Relaxed structures from a DFT study of interstitial H in amorphous In-Ga-Zn oxide (In:Ga:Zn = 2:2:1)

They can include metastable forms and reference structures, such as a clean host or a free molecule. Learned potentials proposed many of the starting structures, and made any amorphous part.

A periodic cell (Ga28HIn28O98Zn14, charge -1), relaxed in HSE06:
169
Lattice="12.9176 0 0 0 12.9176 0 0 0 12.9176" pbc="T T T"
O 4.963 0.822 0.065
O 7.638 7.901 0.081
O 0.819 11.561 0.221
Ga 8.582 11.595 0.219
In 1.032 0.727 0.343
Ga 9.166 3.496 0.429
Ga 1.382 6.825 0.414
O 0.789 2.789 0.452
O 3.875 3.763 0.618
In 4.342 5.832 0.703
In 9.121 6.566 0.737
O 1.925 8.574 0.744
Ga 11.821 11.13 0.914
O 7.753 0.098 1.012
In 12.162 4.042 1.01
O 11.866 0.12 1.14
O 10.657 2.413 1.059
O 12.549 6.319 1.117
O 9.944 10.749 1.125
Ga 3.744 9.361 1.303
O 7.687 2.862 1.492
O 10.147 4.847 1.471
O 4.864 7.813 1.486
O 4.691 11.188 1.451
O 2.358 5.774 1.67
Ga 6.656 8.007 1.653
Zn 4.12 0.274 1.753
O 2.355 1.095 1.921
In 2.305 3.337 1.9
O 7.543 6.448 2.266
O 10.158 7.737 2.263
Zn 9.261 9.443 2.365
Zn 1.161 9.231 2.48
O 12.46 10.302 2.481
O 7.285 9.454 2.574
In 6.942 4.337 2.74
Ga 11.744 6.967 2.741
In 7.539 1.141 2.806
O 0.5 4.175 2.759
O 5.077 5.137 2.751
O 2.951 9.743 2.91
In 11.376 1.168 2.958
O 5.57 0.413 3.07
In 5.996 11.102 3.065
O 9.424 0.597 3.448
Zn 10.142 4.5 3.383
O 0.353 7.71 3.616
In 1.624 5.998 3.71
H 3.054 12.6 3.841
O 3.218 2.63 3.87
O 11.07 2.951 3.947
Ga 2.185 1.01 3.964
O 9.895 10.424 3.967
O 0.36 1.658 4.142
O 11.481 5.733 4.098
Zn 8.125 6.793 4.123
Ga 11.794 10.676 4.127
O 6.838 2.642 4.2
O 8.407 4.781 4.201
O 3.317 7.152 4.158
Zn 5.024 1.798 4.338
Ga 4.807 6.137 4.273
O 7.436 11.799 4.401
Ga 12.755 3.571 4.468
Ga 9.233 12.094 4.525
O 11.831 12.472 4.53
O 6.235 7.247 4.67
In 3.5 9.16 4.826
O 5.083 10.482 4.837
O 1.381 4.445 5.124
O 9.369 7.386 5.378
O 1.658 9.809 5.522
O 11.748 9.615 5.615
Zn 3.153 3.54 5.688
Ga 12.89 0.476 5.836
In 8.148 3.439 5.784
O 4.519 5.05 5.771
In 9.532 9.332 5.773
O 1.817 0.556 5.858
Zn 10.64 5.9 5.919
In 0.296 8.184 6.019
O 4.483 1.816 6.19
In 6.419 11.254 6.209
O 11.97 4.131 6.346
O 9.536 11.717 6.285
O 1.67 6.698 6.363
Ga 6.239 7.898 6.376
O 9.475 2.033 6.52
O 7.438 9.313 6.639
O 6.884 0.296 6.776
O 4.464 8.378 6.765
O 9.31 4.8 7.008
Ga 1.371 10.652 7.146
O 12.169 1.484 7.235
O 6.547 3.518 7.191
O 11.818 6.949 7.199
O 12.908 11.873 7.213
In 3.214 0.569 7.336
Ga 10.92 2.93 7.296
In 0.776 4.963 7.264
Ga 5.511 5.036 7.326
O 6.828 6.379 7.301
Ga 5.955 1.79 7.44
Zn 11.126 11.129 7.4
O 2.435 3.636 7.522
In 8.916 0.328 7.647
In 3.179 7.05 7.779
O 10.098 9.501 7.82
O 2.866 11.434 7.825
O 0.981 9.039 7.979
O 5.696 10.951 8.146
Ga 8.318 5.703 8.273
Ga 10.723 7.833 8.349
O 4.799 1.028 8.695
O 4.603 5.822 8.697
In 8.064 9.355 8.737
O 9.037 7.302 8.784
O 10.659 12.477 8.837
O 7.666 1.46 8.928
O 8.14 11.471 8.855
In 12.577 0.39 9.03
O 1.891 1.1 8.981
O 1.672 6.219 9.006
In 4.05 10.186 8.985
O 10.481 3.112 9.106
Ga 2.01 2.98 9.166
O 0.317 3.755 9.209
In 6.359 12.622 9.271
O 7.752 4.678 9.71
In 0.696 7.884 9.71
O 3.745 8.295 9.721
Zn 8.632 2.875 9.828
O 11.617 8.24 9.899
Zn 5.356 7.017 10.141
O 6.627 8.609 10.104
Zn 9.504 11.65 10.186
O 0.806 11.929 10.221
Ga 11.868 3.287 10.331
Ga 2.468 12.791 10.349
O 3.926 11.674 10.493
O 2.917 3.656 10.582
Zn 2.249 5.437 10.756
O 9.133 9.644 10.781
O 12.113 1.49 10.856
O 1.579 9.306 10.92
O 6.665 12.663 11.237
Ga 6.871 4.697 11.382
Ga 10.7 8.893 11.391
O 6.058 3.025 11.51
O 0.659 6.541 11.542
Ga 3.102 8.501 11.566
Ga 0.609 10.688 11.569
Ga 7.509 9.076 11.651
O 2.487 0.987 11.767
O 8.935 2.301 11.823
O 11.484 4.248 11.836
O 5.613 5.956 11.757
In 4.027 2.483 11.94
Zn 11.767 6.137 11.937
O 9.704 12.359 11.886
O 3.076 6.719 12.08
O 11.845 10.127 12.133
O 10.354 7.326 12.177
In 5.213 11.598 12.318
In 10.707 1.126 12.359
In 7.005 1.416 12.429
O 4.217 9.634 12.402
O 8.229 4.92 12.604
O 7.131 10.547 12.656

A periodic cell (Ga28HIn28O98Zn14, charge -1), relaxed in r2SCAN:
169
Lattice="12.9176 0 0 0 12.9176 0 0 0 12.9176" pbc="T T T"
O 7.64 7.855 0.035
O 4.91 0.82 0.147
O 0.864 11.437 0.286
Ga 8.547 11.552 0.251
Ga 9.172 3.459 0.447
Ga 1.418 6.814 0.366
In 1.134 0.575 0.509
O 3.937 3.796 0.629
O 0.936 2.637 0.73
In 4.4 5.883 0.668
In 9.137 6.539 0.699
O 1.941 8.555 0.729
In 12.216 4.001 1.01
Ga 11.799 11.094 0.968
O 11.903 0.09 1.142
O 10.707 2.394 1.051
O 12.585 6.319 1.059
O 9.929 10.718 1.126
O 7.633 12.889 1.117
Ga 3.75 9.377 1.282
O 10.168 4.828 1.444
O 4.761 11.14 1.436
O 7.693 2.777 1.508
O 4.895 7.847 1.494
Ga 6.701 8.002 1.627
O 2.409 5.825 1.716
Zn 4.135 0.154 1.803
In 2.368 3.622 1.97
O 7.535 6.413 2.245
O 2.299 0.474 2.304
O 10.182 7.657 2.265
Zn 1.108 9.271 2.358
Zn 9.398 9.41 2.427
O 12.42 10.276 2.526
O 7.401 9.39 2.578
In 6.908 4.3 2.723
Ga 11.799 6.928 2.714
O 0.465 4.288 2.778
O 5.039 5.145 2.836
O 2.869 9.876 2.819
In 7.519 1.027 2.933
In 11.377 1.235 2.937
In 6.134 11.046 2.983
O 5.482 0.369 3.176
O 9.478 0.621 3.438
Zn 10.088 4.571 3.353
O 0.346 7.746 3.612
O 3.194 2.669 3.785
O 10.989 3.021 3.932
In 1.691 6.118 3.865
Ga 1.999 1.229 3.953
O 10.018 10.393 3.976
O 11.511 5.717 4.122
Zn 8.147 6.797 4.088
O 0.244 1.791 4.23
O 6.808 2.632 4.191
O 8.372 4.783 4.199
O 3.383 7.32 4.152
Ga 4.835 6.249 4.301
Ga 12.167 10.658 4.323
O 7.562 11.876 4.268
Zn 5.009 1.806 4.361
Ga 12.639 3.748 4.478
Ga 9.433 12.069 4.483
O 11.805 12.485 4.562
O 6.298 7.272 4.72
In 3.333 9.422 4.736
O 5.142 10.488 4.74
O 1.408 4.428 5.126
O 1.055 10.236 5.127
O 9.35 7.344 5.411
O 1.868 0.389 5.625
Zn 3.169 3.599 5.732
In 9.502 9.334 5.747
Ga 12.851 0.521 5.844
In 8.184 3.387 5.751
O 11.611 9.597 5.774
O 4.404 5.273 5.913
Zn 10.621 5.898 5.943
In 0.203 8.203 5.989
In 6.494 11.34 6.085
O 4.39 1.916 6.167
O 1.631 6.732 6.218
O 11.949 4.17 6.339
O 9.485 11.702 6.29
Ga 6.376 7.876 6.446
H 2.907 9.29 6.411
O 9.515 1.996 6.516
O 6.904 0.438 6.565
O 7.482 9.369 6.628
O 9.375 4.714 7.036
Ga 1.293 10.723 6.951
O 6.543 3.512 7.105
O 11.84 6.897 7.246
O 4.786 8.328 7.231
O 12.854 11.969 7.217
In 3.197 0.55 7.287
O 12.237 1.578 7.261
Ga 10.893 2.969 7.318
In 0.737 4.998 7.285
O 6.941 6.303 7.308
Ga 5.966 1.799 7.431
Ga 5.577 5.033 7.38
Zn 11.089 11.109 7.411
O 2.405 3.657 7.535
In 8.85 0.313 7.633
In 3.294 6.9 7.554
O 0.88 9.133 7.829
O 2.772 11.447 7.75
O 10.059 9.488 7.876
O 5.581 11.181 7.933
Ga 8.39 5.63 8.315
Ga 10.736 7.83 8.373
O 4.755 1.1 8.654
In 8.088 9.354 8.741
In 4.094 10.043 8.677
O 4.618 5.73 8.757
O 9.078 7.237 8.844
O 10.608 12.479 8.848
O 7.568 1.455 8.894
O 1.734 6.251 8.878
O 8.033 11.49 8.887
In 12.557 0.379 9.036
O 1.895 1.081 8.964
O 10.452 3.094 9.143
Ga 1.988 2.965 9.168
O 0.305 3.788 9.216
In 6.212 12.62 9.333
In 0.762 7.937 9.576
O 7.748 4.598 9.715
O 3.705 8.287 9.729
Zn 8.598 2.788 9.868
O 11.674 8.271 9.892
Zn 5.321 7.043 10.089
O 6.6 8.631 10.068
Zn 9.423 11.677 10.196
O 0.795 11.926 10.248
Ga 11.866 3.278 10.334
O 4.014 11.659 10.341
Ga 2.492 12.729 10.325
O 2.861 3.64 10.617
Zn 2.284 5.47 10.674
O 9.132 9.64 10.776
O 12.133 1.49 10.86
O 1.542 9.299 10.905
O 6.653 12.717 11.284
Ga 6.853 4.672 11.375
Ga 10.713 8.89 11.373
O 6.037 2.999 11.54
O 0.704 6.524 11.462
Ga 3.099 8.525 11.51
Ga 7.503 9.054 11.622
Ga 0.587 10.672 11.583
O 5.631 5.978 11.726
O 2.491 0.886 11.811
O 8.939 2.256 11.852
O 11.584 4.232 11.871
Zn 11.821 6.149 11.905
O 9.643 12.35 11.911
In 3.992 2.459 11.962
O 3.093 6.726 12.071
O 10.368 7.294 12.126
O 11.82 10.133 12.157
In 5.196 11.578 12.279
In 10.742 1.071 12.36
O 4.182 9.66 12.386
In 6.98 1.423 12.563
O 8.203 4.872 12.623
O 7.104 10.51 12.639

A periodic cell (Ga28HIn28O98Zn14, charge -1), relaxed in HSE06:
169
Lattice="12.9176 0 0 0 12.9176 0 0 0 12.9176" pbc="T T T"
O 7.663 7.874 0.044
O 4.902 0.818 0.138
Ga 8.556 11.57 0.243
O 0.832 11.458 0.272
Ga 9.159 3.46 0.445
Ga 1.418 6.819 0.375
In 1.136 0.574 0.538
O 3.898 3.811 0.622
In 4.392 5.884 0.663
In 9.144 6.539 0.696
O 1.946 8.554 0.739
O 0.926 2.623 0.757
O 10.691 2.391 1.044
In 12.203 3.977 1.016
Ga 11.798 11.106 0.974
O 7.664 0.02 1.082
O 12.592 6.311 1.065
O 9.928 10.744 1.135
O 11.899 0.103 1.16
Ga 3.76 9.367 1.289
O 10.167 4.824 1.434
O 4.788 11.129 1.444
O 7.689 2.803 1.518
O 4.907 7.84 1.475
Ga 6.711 7.996 1.626
O 2.406 5.827 1.724
Zn 4.154 0.142 1.803
In 2.347 3.632 1.968
O 7.549 6.415 2.245
O 10.196 7.664 2.241
O 2.31 0.455 2.311
Zn 1.115 9.275 2.375
Zn 9.399 9.415 2.423
O 12.426 10.288 2.531
O 7.39 9.393 2.572
In 6.92 4.309 2.733
Ga 11.795 6.916 2.711
O 0.452 4.287 2.766
O 5.065 5.152 2.819
O 2.89 9.85 2.832
In 7.523 1.052 2.9
In 11.359 1.212 2.955
In 6.12 11.029 3.016
O 5.512 0.372 3.165
Zn 10.084 4.554 3.343
O 9.455 0.599 3.447
O 0.34 7.731 3.615
O 3.182 2.668 3.766
Ga 1.992 1.228 3.946
O 10.997 3.007 3.913
In 1.689 6.128 3.856
O 10.007 10.385 3.99
O 11.497 5.705 4.113
Zn 8.125 6.791 4.106
O 0.246 1.795 4.231
O 6.822 2.631 4.192
O 8.374 4.776 4.206
O 3.384 7.295 4.157
Zn 5.012 1.819 4.335
Ga 4.837 6.231 4.298
Ga 12.168 10.664 4.328
O 7.533 11.833 4.306
Ga 12.637 3.751 4.465
Ga 9.386 12.046 4.484
O 11.829 12.49 4.559
O 6.284 7.267 4.737
In 3.345 9.391 4.744
O 5.121 10.491 4.764
O 1.404 4.451 5.103
O 1.049 10.227 5.128
O 9.354 7.359 5.393
O 1.871 0.406 5.625
Zn 3.163 3.604 5.717
Ga 12.861 0.524 5.843
In 8.178 3.402 5.766
In 9.51 9.329 5.756
O 11.616 9.6 5.774
O 4.429 5.228 5.878
Zn 10.617 5.909 5.938
In 0.212 8.212 6.004
O 4.383 1.89 6.146
In 6.473 11.309 6.117
O 1.63 6.735 6.248
O 11.963 4.167 6.34
O 9.501 11.718 6.288
H 2.862 9.212 6.394
O 9.506 2.015 6.525
Ga 6.363 7.872 6.462
O 6.897 0.395 6.605
O 7.484 9.355 6.637
Ga 1.299 10.723 6.941
O 9.362 4.729 7.03
O 6.528 3.501 7.106
O 11.83 6.918 7.23
O 4.772 8.338 7.23
O 12.873 11.972 7.217
In 3.19 0.544 7.285
O 12.233 1.568 7.262
Ga 10.904 2.968 7.314
In 0.75 4.997 7.274
O 6.928 6.296 7.311
Ga 5.941 1.786 7.385
Ga 5.563 5.032 7.366
Zn 11.098 11.111 7.394
O 2.393 3.651 7.521
In 8.867 0.315 7.625
In 3.276 6.945 7.586
O 2.809 11.429 7.688
O 0.889 9.14 7.838
O 10.054 9.487 7.871
O 5.625 11.131 7.992
Ga 8.383 5.636 8.317
Ga 10.73 7.833 8.368
O 4.77 1.065 8.622
O 4.606 5.751 8.731
In 8.088 9.366 8.742
In 4.084 10.079 8.723
O 9.076 7.24 8.831
O 10.625 12.476 8.834
O 7.61 1.444 8.895
O 1.724 6.269 8.89
O 8.067 11.49 8.889
In 12.553 0.377 9.031
O 1.91 1.083 8.965
O 10.466 3.122 9.133
Ga 1.993 2.968 9.161
O 0.317 3.79 9.215
In 6.269 12.637 9.302
In 0.755 7.946 9.584
O 7.746 4.604 9.719
O 3.709 8.315 9.747
Zn 8.614 2.799 9.858
O 11.674 8.26 9.884
Zn 5.322 7.05 10.093
O 6.632 8.621 10.075
Zn 9.467 11.663 10.191
O 0.786 11.939 10.249
Ga 11.876 3.279 10.328
O 3.958 11.65 10.36
Ga 2.473 12.752 10.353
O 2.869 3.637 10.607
Zn 2.276 5.472 10.681
O 12.103 1.488 10.842
O 9.152 9.634 10.775
O 1.524 9.299 10.917
O 6.602 12.724 11.263
Ga 6.854 4.673 11.381
Ga 10.723 8.875 11.373
O 0.712 6.534 11.476
Ga 3.083 8.536 11.526
O 6.023 3.008 11.561
Ga 7.526 9.06 11.623
Ga 0.567 10.681 11.577
O 5.63 5.974 11.729
O 2.473 0.909 11.831
O 8.927 2.261 11.853
O 11.618 4.219 11.874
Zn 11.835 6.135 11.928
O 9.651 12.364 11.903
In 3.983 2.468 11.977
O 3.095 6.736 12.077
O 10.38 7.285 12.127
O 11.81 10.132 12.156
In 5.19 11.575 12.274
In 10.735 1.083 12.36
O 4.163 9.676 12.397
In 6.97 1.418 12.529
O 8.21 4.88 12.616
O 7.12 10.533 12.61

A periodic cell (Ga28HIn28O98Zn14, charge -1), relaxed in r2SCAN:
169
Lattice="12.9176 0 0 0 12.9176 0 0 0 12.9176" pbc="T T T"
O 7.577 7.841 0.043
O 4.924 0.82 0.128
Ga 8.561 11.572 0.23
O 0.844 11.46 0.262
In 1.119 0.604 0.41
Ga 1.392 6.894 0.378
Ga 9.178 3.473 0.474
O 3.915 3.786 0.535
O 0.919 2.662 0.649
In 4.375 5.881 0.614
In 9.074 6.538 0.732
O 1.887 8.595 0.859
Ga 11.823 11.101 0.894
In 12.215 4.021 1.016
O 11.877 0.089 1.129
O 10.719 2.405 1.092
O 12.559 6.368 1.135
O 9.949 10.7 1.087
O 7.672 12.908 1.119
Ga 3.679 9.365 1.304
O 10.158 4.846 1.445
O 7.685 2.783 1.521
O 4.842 7.832 1.496
O 4.715 11.137 1.456
O 2.373 5.793 1.617
Ga 6.641 7.999 1.644
Zn 4.088 0.157 1.759
In 2.378 3.582 1.893
O 2.252 0.51 2.236
O 7.499 6.409 2.24
O 10.103 7.66 2.353
Zn 9.319 9.411 2.352
Zn 1.136 9.287 2.531
O 7.368 9.413 2.541
O 12.393 10.264 2.485
In 6.884 4.288 2.732
O 5.01 5.093 2.714
O 0.474 4.26 2.771
Ga 11.75 6.974 2.757
In 7.456 1.06 2.911
In 11.317 1.237 2.95
O 2.924 9.825 2.956
In 6.073 11.024 3.028
O 5.443 0.383 3.114
Zn 10.067 4.565 3.349
O 9.401 0.616 3.476
O 3.138 2.674 3.742
In 1.598 6.059 3.717
O 0.319 7.761 3.683
Ga 1.93 1.25 3.895
O 10.936 3.022 3.968
O 9.839 10.45 3.961
O 11.494 5.704 4.117
Zn 8.176 6.806 4.06
O 3.328 7.136 4.078
Ga 11.738 10.71 4.114
O 0.192 1.82 4.207
O 6.761 2.609 4.243
O 8.347 4.782 4.187
Ga 4.829 6.134 4.227
Zn 4.915 1.732 4.372
O 7.377 11.939 4.418
Ga 12.604 3.745 4.493
O 11.816 12.506 4.492
O 6.288 7.192 4.616
Ga 9.204 12.118 4.562
O 5.338 10.078 4.724
In 3.524 9.091 4.822
O 1.34 4.514 5.132
H 3.839 11.827 5.217
O 9.362 7.389 5.39
O 1.804 0.394 5.558
O 11.726 9.672 5.619
Zn 3.097 3.683 5.691
O 1.786 9.831 5.713
Ga 12.847 0.464 5.829
In 8.166 3.406 5.761
O 4.523 5.098 5.755
In 9.489 9.359 5.785
O 4.397 12.381 5.773
Zn 10.613 5.904 5.931
In 0.288 8.257 6.045
O 4.309 2.101 6.162
In 6.232 11.338 6.202
Ga 6.28 7.927 6.288
O 9.546 11.705 6.31
O 11.941 4.165 6.361
O 1.7 6.791 6.385
O 9.493 2.011 6.526
O 4.501 8.326 6.704
O 7.42 9.367 6.665
O 6.854 0.365 6.89
O 9.312 4.776 6.998
In 3.18 0.516 7.18
O 12.186 1.502 7.243
O 6.577 3.523 7.212
O 11.848 6.897 7.2
O 0.02 11.92 7.211
Ga 5.799 1.865 7.285
Ga 10.915 2.944 7.312
In 0.73 5.07 7.302
Ga 5.537 5.058 7.297
O 6.846 6.407 7.292
Ga 1.392 10.652 7.34
Zn 11.182 11.079 7.42
O 2.391 3.749 7.523
In 8.927 0.316 7.668
In 3.239 7.066 7.806
O 10.123 9.473 7.839
O 0.618 9.141 8.051
O 2.796 11.503 8.135
Ga 8.314 5.674 8.265
Ga 10.759 7.798 8.355
O 4.774 1.088 8.623
O 4.627 5.773 8.712
In 8.108 9.28 8.739
In 4.566 10.32 8.718
O 9.063 7.26 8.782
O 1.897 1.103 8.891
O 7.915 11.414 8.862
O 10.633 12.4 8.862
In 12.565 0.374 9.048
O 1.706 6.264 9.029
O 7.902 1.362 9.141
Ga 2.003 2.98 9.123
O 10.51 3.164 9.127
O 0.324 3.803 9.218
In 6.349 12.831 9.367
O 3.854 8.404 9.565
O 7.78 4.656 9.724
In 0.673 7.888 9.743
Zn 8.707 2.887 9.912
O 11.572 8.105 9.967
Zn 5.401 7.001 10.073
O 6.627 8.578 10.089
Zn 9.33 11.703 10.178
O 0.816 11.91 10.222
Ga 2.544 12.685 10.189
Ga 11.903 3.302 10.346
O 4.15 11.742 10.42
O 2.88 3.634 10.583
Zn 2.269 5.437 10.76
O 9.11 9.643 10.767
O 12.132 1.501 10.861
O 1.599 9.267 10.948
Ga 3.249 8.561 11.348
O 6.75 12.701 11.331
Ga 6.852 4.651 11.369
Ga 10.675 8.902 11.398
O 6.051 2.97 11.489
O 0.659 6.5 11.56
Ga 7.495 9.054 11.643
Ga 0.637 10.666 11.564
O 2.493 0.853 11.714
O 5.611 5.941 11.702
O 8.976 2.289 11.899
In 3.995 2.417 11.9
O 11.562 4.247 11.883
O 9.677 12.341 11.891
Zn 11.754 6.168 11.981
O 3.096 6.813 12.014
O 11.854 10.117 12.105
O 10.341 7.352 12.245
In 5.232 11.591 12.31
In 10.741 1.085 12.373
O 4.189 9.66 12.4
In 7.008 1.44 12.562
O 8.178 4.865 12.638
O 7.119 10.507 12.666

A periodic cell (Ga28HIn28O98Zn14, charge -1), relaxed in HSE06:
169
Lattice="12.9176 0 0 0 12.9176 0 0 0 12.9176" pbc="T T T"
O 4.92 0.825 0.126
O 7.608 7.873 0.059
Ga 8.567 11.591 0.221
O 0.814 11.472 0.253
Ga 1.39 6.892 0.382
In 1.121 0.594 0.467
Ga 9.165 3.476 0.47
O 3.885 3.804 0.54
In 4.368 5.884 0.611
O 0.902 2.638 0.712
In 9.084 6.54 0.723
O 1.893 8.587 0.861
Ga 11.815 11.109 0.903
In 12.2 3.997 1.03
O 7.711 0.054 1.068
O 11.868 0.098 1.141
O 10.701 2.399 1.084
O 12.563 6.353 1.133
O 9.94 10.73 1.101
Ga 3.688 9.348 1.31
O 10.157 4.84 1.437
O 7.68 2.82 1.527
O 4.856 7.82 1.488
O 4.742 11.127 1.465
O 2.372 5.796 1.623
Ga 6.651 7.992 1.644
Zn 4.115 0.145 1.767
In 2.362 3.597 1.899
O 7.515 6.409 2.236
O 2.27 0.468 2.261
O 10.122 7.674 2.31
Zn 9.314 9.416 2.349
Zn 1.135 9.286 2.53
O 7.355 9.415 2.54
O 12.397 10.282 2.493
In 6.893 4.303 2.745
O 5.032 5.103 2.713
Ga 11.744 6.963 2.747
O 0.467 4.275 2.771
In 7.463 1.093 2.865
In 11.3 1.22 2.957
O 2.935 9.797 2.956
O 5.484 0.384 3.112
In 6.055 11.001 3.063
Zn 10.067 4.552 3.343
O 9.376 0.601 3.477
O 3.132 2.668 3.716
In 1.588 6.06 3.705
O 0.313 7.745 3.673
Ga 1.935 1.243 3.897
O 10.958 3.012 3.94
O 9.837 10.444 3.971
O 11.475 5.704 4.109
Zn 8.149 6.797 4.076
O 3.316 7.115 4.097
Ga 11.731 10.715 4.12
O 0.202 1.815 4.208
O 6.779 2.611 4.238
O 8.351 4.774 4.194
Ga 4.822 6.127 4.231
Zn 4.928 1.755 4.347
Ga 12.616 3.737 4.487
O 7.36 11.878 4.454
O 11.827 12.511 4.487
O 6.272 7.19 4.627
Ga 9.17 12.101 4.555
In 3.511 9.069 4.825
O 5.303 10.079 4.75
O 1.348 4.522 5.118
H 3.885 11.81 5.234
O 9.36 7.411 5.364
O 1.814 0.405 5.566
O 11.726 9.669 5.617
Zn 3.098 3.68 5.691
O 4.544 5.07 5.743
O 1.767 9.797 5.693
Ga 12.859 0.463 5.825
In 8.159 3.418 5.775
In 9.484 9.36 5.79
O 4.422 12.378 5.788
Zn 10.602 5.919 5.922
O 4.294 2.079 6.143
In 0.277 8.245 6.055
In 6.228 11.32 6.23
Ga 6.263 7.923 6.299
O 9.56 11.72 6.296
O 11.962 4.161 6.357
O 1.685 6.789 6.419
O 9.498 2.037 6.532
O 4.484 8.301 6.696
O 7.409 9.357 6.677
O 6.873 0.361 6.914
O 9.297 4.793 6.988
In 3.186 0.484 7.19
O 12.188 1.491 7.245
Ga 5.78 1.851 7.248
O 6.56 3.509 7.205
O 11.827 6.912 7.187
O 0.029 11.916 7.198
Ga 10.935 2.947 7.309
In 0.747 5.059 7.295
Ga 5.531 5.059 7.297
O 6.841 6.399 7.289
Ga 1.387 10.637 7.31
Zn 11.189 11.07 7.399
O 2.392 3.746 7.524
In 8.966 0.322 7.647
In 3.229 7.088 7.828
O 10.11 9.471 7.827
O 0.625 9.134 8.047
O 2.796 11.476 8.08
Ga 8.311 5.681 8.266
Ga 10.751 7.806 8.352
O 4.796 1.057 8.601
O 4.624 5.794 8.699
In 8.102 9.279 8.743
O 9.06 7.265 8.776
In 4.534 10.373 8.776
O 10.655 12.389 8.839
O 1.916 1.102 8.908
O 7.948 11.399 8.851
In 12.563 0.366 9.04
O 1.703 6.279 9.04
Ga 2.016 2.981 9.125
O 10.53 3.207 9.114
O 7.995 1.319 9.169
O 0.341 3.799 9.219
In 6.415 12.836 9.306
O 3.849 8.427 9.584
O 7.773 4.654 9.717
In 0.67 7.894 9.744
Zn 8.732 2.9 9.899
O 11.577 8.117 9.952
Zn 5.394 7.013 10.087
O 6.647 8.573 10.101
Zn 9.368 11.694 10.16
O 0.798 11.93 10.234
Ga 11.916 3.303 10.34
Ga 2.504 12.732 10.258
O 4.033 11.711 10.475
O 2.892 3.632 10.584
O 12.094 1.498 10.835
Zn 2.27 5.442 10.761
O 9.124 9.638 10.768
O 1.575 9.269 10.959
O 6.663 12.712 11.283
Ga 6.858 4.656 11.371
Ga 3.227 8.575 11.364
Ga 10.68 8.886 11.395
O 6.042 2.984 11.507
O 0.668 6.512 11.565
Ga 7.509 9.07 11.646
Ga 0.613 10.672 11.561
O 5.618 5.942 11.713
O 2.463 0.9 11.764
O 8.966 2.297 11.897
In 3.992 2.433 11.926
O 11.605 4.229 11.89
O 9.672 12.359 11.876
Zn 11.772 6.149 12.003
O 3.102 6.819 12.017
O 11.838 10.117 12.11
O 10.35 7.333 12.227
In 5.209 11.591 12.303
In 10.732 1.095 12.368
O 4.185 9.657 12.415
In 7.002 1.429 12.505
O 8.197 4.878 12.619
O 7.127 10.543 12.634
